Relaxed structures from a DFT study of an N dangling bond (backed by two Si) near the interface of Si2N2O on Si(001)

They can include metastable forms and reference structures, such as a clean host or a free molecule. Learned potentials proposed many of the starting structures, and made any amorphous part.

A reaction's end (H8N50O25Si161), relaxed in HSE06:
244
Lattice="11.5491 0 0 0 11.5491 0 -0.0578 0.2343 28.0609" pbc="T T T"
O 7.346 7.49 0.102
N 11.326 0.226 0.165
N 3.506 3.325 0.37
Si 9.505 3.909 0.728
Si 6.545 11.497 0.674
Si 1.379 0.33 0.892
Si 5.1 3.692 0.941
Si 5.883 7.633 0.861
Si 1.361 7.76 0.911
Si 9.704 0.101 0.979
Si 10.476 7.805 1.014
Si 2.08 4.016 1.143
Si 1.892 9.804 2.04
Si 5.819 1.808 2.124
Si 9.625 5.865 2.094
Si 5.96 9.65 2.094
Si 5.584 5.713 2.191
Si 9.533 2.06 2.254
Si 9.757 9.681 2.257
Si 1.673 2.081 2.413
Si 1.923 5.976 2.369
Si 3.896 9.76 3.376
Si 3.808 1.914 3.489
Si 7.643 5.814 3.452
Si 7.632 1.991 3.599
Si 11.476 5.773 3.605
Si 7.783 9.62 3.569
Si 0.093 9.748 3.62
Si 11.363 2.041 3.748
Si 3.826 5.931 3.695
Si 3.828 0.044 4.889
Si 3.834 3.88 4.869
Si 7.674 3.939 4.902
Si 7.682 7.706 4.914
Si 11.534 7.765 4.919
Si 3.865 7.901 4.915
Si 7.7 11.58 4.913
Si 11.514 0.075 5.017
Si 11.479 3.946 5.055
Si 1.927 0.072 6.3
Si 5.758 0.061 6.257
Si 1.932 3.895 6.274
Si 5.744 3.938 6.25
Si 9.543 3.938 6.341
Si 1.925 7.788 6.273
Si 5.769 7.804 6.3
Si 9.604 7.75 6.299
Si 9.579 11.595 6.337
Si 5.762 2.011 7.609
Si 1.941 5.829 7.612
Si 5.736 5.843 7.637
Si 1.925 1.998 7.654
Si 9.581 1.996 7.668
Si 9.587 5.842 7.692
Si 1.899 9.699 7.659
Si 5.763 9.725 7.665
Si 9.577 9.676 7.687
Si -0.018 2.002 8.996
Si 3.851 2.025 8.995
Si 7.657 2.008 9.015
Si 0.013 5.802 8.982
Si 3.825 5.82 9.015
Si 7.65 5.835 9.029
Si -0.019 9.692 9.022
Si 3.831 9.717 9.021
Si 7.659 9.722 9.056
Si 0.007 7.723 10.322
Si 3.827 7.757 10.333
Si -0.015 0.096 10.363
Si 3.841 0.128 10.366
Si 7.661 0.12 10.409
Si -0.004 3.901 10.398
Si 3.819 3.906 10.417
Si 7.662 3.904 10.414
Si 7.645 7.766 10.36
Si 9.615 7.729 11.636
Si 9.616 0.109 11.726
Si 1.917 0.169 11.719
Si 5.721 7.728 11.71
Si 1.919 7.76 11.694
Si 5.729 0.128 11.776
Si 1.895 3.901 11.815
Si 5.734 3.882 11.793
Si 9.613 3.895 11.763
Si 1.913 9.747 12.947
Si 9.633 9.658 12.945
Si 5.701 9.676 12.993
Si 5.746 5.818 13.114
Si 1.921 5.874 13.115
Si 9.576 5.862 13.059
Si 9.658 1.984 13.178
Si 1.89 1.999 13.26
Si 5.721 2.011 13.257
Si 7.679 9.551 14.206
Si 3.775 9.699 14.341
Si 0.01 9.836 14.271
Si 11.493 5.998 14.391
Si 7.734 1.941 14.527
Si 3.85 5.801 14.508
Si 7.676 5.781 14.466
Si -0.031 2.041 14.69
Si 3.788 1.987 14.708
Si 7.666 11.37 15.599
Si 3.764 7.802 15.72
Si 7.609 7.758 15.727
Si -0.023 8.011 15.657
Si -0.002 4.192 15.847
Si 7.814 3.893 15.899
Si 3.793 11.442 15.91
Si 11.439 11.495 15.94
Si 3.803 4.005 16.085
Si 9.57 8.222 16.922
Si 5.845 10.699 16.893
Si 5.642 8.187 17.046
Si 1.842 7.868 17.084
Si 5.892 3.669 17.23
Si 9.372 11.11 17.172
Si 9.731 4.414 17.314
Si 1.793 4.643 17.329
Si 1.826 11.103 17.262
O 9.291 0.995 18.009
N 1.674 6.305 18.029
N 1.902 9.445 17.983
N 9.111 9.585 18.056
N 6.084 2.2 18.266
H 10.051 3.333 18.266
O 5.383 7.248 18.418
O 1.495 3.495 18.483
Si 9.8 6.574 18.474
H 7.553 6.796 18.507
N 1.935 0.654 18.61
N 6.313 4.699 18.623
Si 6.154 0.5 18.73
N 8.278 7.137 19.122
Si 1.728 2.203 19.422
Si 5.491 5.963 19.446
Si 8.849 1.454 19.488
Si 6.647 3.267 19.508
Si 8.289 8.829 19.489
N 4.859 11.214 19.604
Si 3.316 0.339 19.713
Si 1.114 6.557 19.686
N 11.018 7.051 19.651
Si 1.661 9.453 19.688
N 7.494 0.481 19.875
O 6.811 9.391 19.916
N 3.369 2.046 19.967
N 8.246 3.013 19.965
N 4.085 5.121 19.975
O 0.087 9.654 20.037
N 2.108 7.906 20.339
O 10.122 1.166 20.445
N 2.53 10.621 20.611
Si 4.112 3.411 20.655
Si 10.849 8.407 20.725
O 5.705 3.131 20.838
N 1.335 5.312 20.785
O 6.218 6.458 20.845
Si 5.516 10.015 20.75
N 0.806 2.488 20.934
N 9.231 8.789 20.931
Si 2.993 5.47 21.237
N 4.728 8.601 21.436
Si 7.496 0.336 21.59
Si 10.844 2.063 21.59
Si 8.437 3.263 21.679
O 10.047 3.49 21.784
Si 1.337 3.898 21.789
Si 3.081 8.132 21.804
N 3.055 3.878 21.873
N 6.028 11.14 21.989
H 7.693 4.43 22.128
Si 5.903 7.446 22.104
O -0.035 8.186 22.19
Si 2.424 10.772 22.286
N 8.711 10.971 22.338
N 8.045 1.765 22.482
N 3.072 6.58 22.506
Si 8.68 9.286 22.475
N 7.161 8.48 22.733
O 3.615 11.715 22.739
O 1.083 11.432 22.84
N 2.581 9.249 22.988
Si 5.135 0.325 23.226
N 10.754 1.416 23.209
Si 9.14 0.712 23.403
N 5.164 2.035 23.389
H 6.038 2.539 23.409
N 0.799 4.258 23.436
N 5.38 6.398 23.482
H 6.761 8.854 23.593
Si 11.088 8.07 23.75
Si 0.813 1.089 23.888
O 7.943 6.06 23.877
N 9.727 9.124 23.911
N 2.194 2.134 23.962
Si 3.775 5.977 23.99
N 10.525 6.496 23.954
Si 3.866 2.609 24.302
N 3.489 4.319 24.44
Si 11.31 5.096 24.426
Si 6.525 5.983 24.627
Si 2.181 9.349 24.643
Si 1.885 3.688 24.677
Si 9.203 5.941 24.837
N 0.868 8.208 24.848
N 5.411 11.36 24.823
H 1.753 10.684 24.939
N 8.527 11.575 24.904
N 9.87 4.355 25.029
H 5.194 10.424 25.135
O 6.548 4.491 25.259
Si 9.206 10.041 25.276
O 0.563 0.714 25.448
N 3.2 6.795 25.403
O 3.436 9.302 25.745
O 6.436 7.134 25.779
N 0.686 5.514 25.865
Si 1.508 6.978 25.872
N 4.125 2.081 25.97
Si 5.422 0.986 26.069
N 6.868 1.963 26.144
O 8.089 9.197 26.115
N 9.795 1.742 26.328
N 1.637 3.236 26.342
O 8.909 6.687 26.251
O 10.413 10.494 26.276
Si 8.26 0.986 26.37
Si 10.975 0.478 26.54
Si 9.764 3.435 26.456
Si 6.882 3.626 26.613
Si 7.701 7.716 26.608
Si 3.537 7.947 26.651
Si 2.943 2.431 27.151
Si 0.802 4.413 27.259
N 8.377 3.88 27.379
N 1.978 7.663 27.392
O 5.452 11.678 27.463
O 5.796 4.218 27.61
N 10.792 3.986 27.702
O 4.699 8.017 27.736
H 10.011 8.174 27.664
O 2.406 1.014 27.796
N 8.143 0.295 28.006

A reaction's end (H8N50O25Si161), relaxed in HSE06:
244
Lattice="11.5491 0 0 0 11.5491 0 -0.0578 0.2343 28.0609" pbc="T T T"
O 7.364 7.475 0.094
N 11.335 0.217 0.159
N 3.52 3.314 0.369
Si 9.514 3.898 0.72
Si 6.558 11.485 0.664
Si 1.385 0.32 0.893
Si 5.117 3.683 0.933
Si 5.909 7.625 0.868
Si 1.37 7.752 0.911
Si 9.71 0.092 0.97
Si 10.48 7.8 1.01
Si 2.095 4.005 1.145
Si 1.892 9.798 2.044
Si 5.823 1.798 2.12
Si 9.623 5.859 2.086
Si 5.969 9.647 2.095
Si 9.53 2.052 2.25
Si 5.59 5.705 2.189
Si 9.757 9.677 2.255
Si 1.673 2.074 2.414
Si 1.921 5.968 2.369
Si 3.896 9.759 3.375
Si 3.807 1.911 3.488
Si 7.641 5.811 3.454
Si 7.629 1.988 3.6
Si 11.469 5.773 3.6
Si 7.783 9.623 3.575
Si 0.087 9.749 3.621
Si 11.358 2.042 3.745
Si 3.826 5.929 3.691
Si 3.816 0.044 4.891
Si 3.821 3.881 4.868
Si 7.657 3.938 4.907
Si 7.669 7.707 4.915
Si 11.517 7.767 4.915
Si 3.854 7.901 4.913
Si 7.686 11.583 4.922
Si 11.499 0.077 5.018
Si 11.46 3.949 5.051
Si 1.91 0.077 6.302
Si 5.738 0.067 6.267
Si 9.564 0.052 6.343
Si 1.911 3.904 6.267
Si 5.722 3.941 6.258
Si 9.526 3.942 6.344
Si 1.906 7.794 6.267
Si 5.752 7.81 6.302
Si 9.588 7.756 6.299
Si 1.891 2.011 7.649
Si 5.724 2.017 7.625
Si 1.911 5.839 7.607
Si 5.707 5.852 7.642
Si 9.554 2.004 7.674
Si 9.562 5.85 7.694
Si 1.872 9.702 7.659
Si 5.734 9.728 7.673
Si 9.553 9.681 7.691
Si 3.798 2.041 9.007
Si 7.626 2.021 9.021
Si 11.503 2.017 9.001
Si -0.016 5.816 8.984
Si 3.786 5.837 9.013
Si 7.622 5.848 9.031
Si 3.796 9.72 9.029
Si 11.503 9.698 9.027
Si 7.631 9.731 9.06
Si 11.519 7.732 10.334
Si 3.77 0.136 10.369
Si 7.621 0.132 10.411
Si 11.497 0.107 10.363
Si 3.762 3.936 10.422
Si 7.624 3.921 10.419
Si 11.508 3.92 10.402
Si 3.778 7.762 10.35
Si 7.611 7.777 10.367
Si 9.578 7.743 11.65
Si 9.582 0.128 11.724
Si 5.667 0.161 11.749
Si 5.683 7.738 11.713
Si 1.869 7.767 11.725
Si 1.853 0.158 11.752
Si 1.843 3.934 11.836
Si 5.683 3.917 11.782
Si 9.576 3.92 11.769
Si 9.591 9.681 12.946
Si 1.813 9.736 13.007
Si 5.612 9.713 12.952
Si 5.708 5.833 13.133
Si 9.537 5.88 13.081
Si 5.659 2.045 13.226
Si 9.63 2.005 13.171
Si 1.844 5.897 13.171
Si 1.852 2.019 13.256
Si 7.594 9.625 14.129
Si 3.715 9.714 14.343
Si 11.455 9.789 14.37
Si 7.675 1.993 14.471
Si 3.805 5.818 14.522
Si 7.642 5.801 14.495
Si 11.407 6.038 14.475
Si 3.749 2.006 14.704
Si 11.494 2.073 14.686
Si 7.586 11.441 15.529
Si 7.406 7.846 15.629
Si 3.655 7.822 15.725
Si 7.788 3.882 15.915
Si 11.495 4.193 15.888
Si 11.271 8 15.864
Si 3.756 11.461 15.906
Si 11.417 11.544 15.941
Si 3.783 4.014 16.091
Si 5.811 10.725 16.881
Si 5.535 8.213 17.04
Si 9.154 8.408 17.02
Si 1.745 7.87 17.103
Si 9.309 11.31 17.083
Si 5.878 3.664 17.238
Si 1.783 4.646 17.335
H 10.855 6.621 17.347
Si 1.806 11.109 17.276
Si 9.695 4.238 17.405
O 9.205 1.153 17.949
N 1.898 9.449 17.992
N 8.983 9.875 18.012
N 1.718 6.301 18.064
N 6.086 2.201 18.277
H 10.139 3.126 18.255
O 5.396 7.26 18.408
O 1.512 3.493 18.492
N 8.739 7.483 18.472
N 1.957 0.657 18.62
N 6.345 4.691 18.613
Si 10.009 6.336 18.551
Si 6.167 0.501 18.729
Si 1.767 2.204 19.428
Si 5.581 5.986 19.427
Si 8.394 8.924 19.41
Si 8.857 1.495 19.478
Si 6.671 3.269 19.506
N 4.885 11.193 19.616
Si 3.339 0.324 19.719
Si 1.206 6.514 19.736
Si 1.666 9.427 19.695
N 11.083 6.892 19.796
N 7.521 0.489 19.865
O 6.876 9.353 19.896
N 3.411 2.041 19.964
N 8.266 3.04 19.979
N 4.2 5.134 20.043
O 0.072 9.55 20.004
O 10.159 1.189 20.395
N 2.151 7.896 20.361
N 2.524 10.609 20.607
Si 4.176 3.39 20.672
Si 10.87 8.309 20.746
Si 5.575 9.981 20.733
N 1.449 5.261 20.806
O 6.402 6.508 20.778
O 5.761 3.097 20.854
N 9.232 8.685 20.905
N 0.857 2.473 20.951
Si 3.088 5.442 21.286
N 4.783 8.562 21.417
Si 7.538 0.313 21.573
Si 10.878 2.06 21.572
Si 8.462 3.249 21.696
O 10.074 3.478 21.785
Si 1.419 3.862 21.816
Si 3.135 8.117 21.815
N 3.141 3.843 21.912
N 6.079 11.106 21.985
Si 5.978 7.424 22.076
H 7.721 4.402 22.181
O 0 8.195 22.213
Si 2.462 10.759 22.283
N 8.774 10.942 22.292
N 8.085 1.733 22.472
N 3.104 6.574 22.536
Si 8.718 9.258 22.454
N 7.204 8.466 22.736
O 3.659 11.721 22.684
O 1.124 11.405 22.856
N 2.651 9.246 22.998
Si 5.172 0.305 23.209
N 10.79 1.394 23.186
Si 9.184 0.68 23.38
N 5.206 2.014 23.398
H 6.079 2.519 23.425
N 0.846 4.245 23.445
N 5.431 6.359 23.444
H 6.799 8.839 23.593
Si 11.125 8.064 23.768
Si 0.844 1.075 23.883
O 7.99 6.045 23.87
N 9.754 9.107 23.906
N 2.225 2.122 23.963
Si 3.822 5.965 24.004
N 10.568 6.488 23.963
Si 3.899 2.595 24.299
Si 11.353 5.084 24.428
N 3.527 4.307 24.463
Si 6.567 5.958 24.607
Si 2.227 9.344 24.65
Si 1.921 3.675 24.694
Si 9.243 5.929 24.84
N 5.421 11.336 24.81
N 0.913 8.201 24.853
H 1.797 10.678 24.946
N 8.549 11.554 24.879
N 9.91 4.343 25.027
H 5.208 10.399 25.122
O 6.581 4.469 25.243
Si 9.224 10.022 25.266
O 0.58 0.7 25.441
N 3.247 6.786 25.414
O 6.461 7.108 25.761
O 3.472 9.294 25.758
N 0.726 5.502 25.869
Si 1.549 6.965 25.876
N 4.142 2.06 25.97
Si 5.436 0.963 26.057
N 6.883 1.942 26.127
O 8.103 9.18 26.101
Si 8.277 0.967 26.349
N 9.811 1.725 26.31
N 1.653 3.214 26.348
O 8.934 6.674 26.25
O 10.427 10.48 26.269
Si 9.786 3.418 26.45
Si 10.991 0.464 26.532
Si 6.9 3.604 26.602
Si 7.718 7.699 26.6
Si 3.569 7.94 26.663
Si 2.962 2.413 27.154
Si 0.821 4.398 27.263
N 8.395 3.863 27.366
N 2.007 7.653 27.398
O 5.468 11.657 27.452
O 5.812 4.196 27.598
N 10.808 3.971 27.701
O 4.731 8.015 27.742
H 10.018 8.179 27.661
O 2.422 0.998 27.803
N 8.156 0.283 27.99
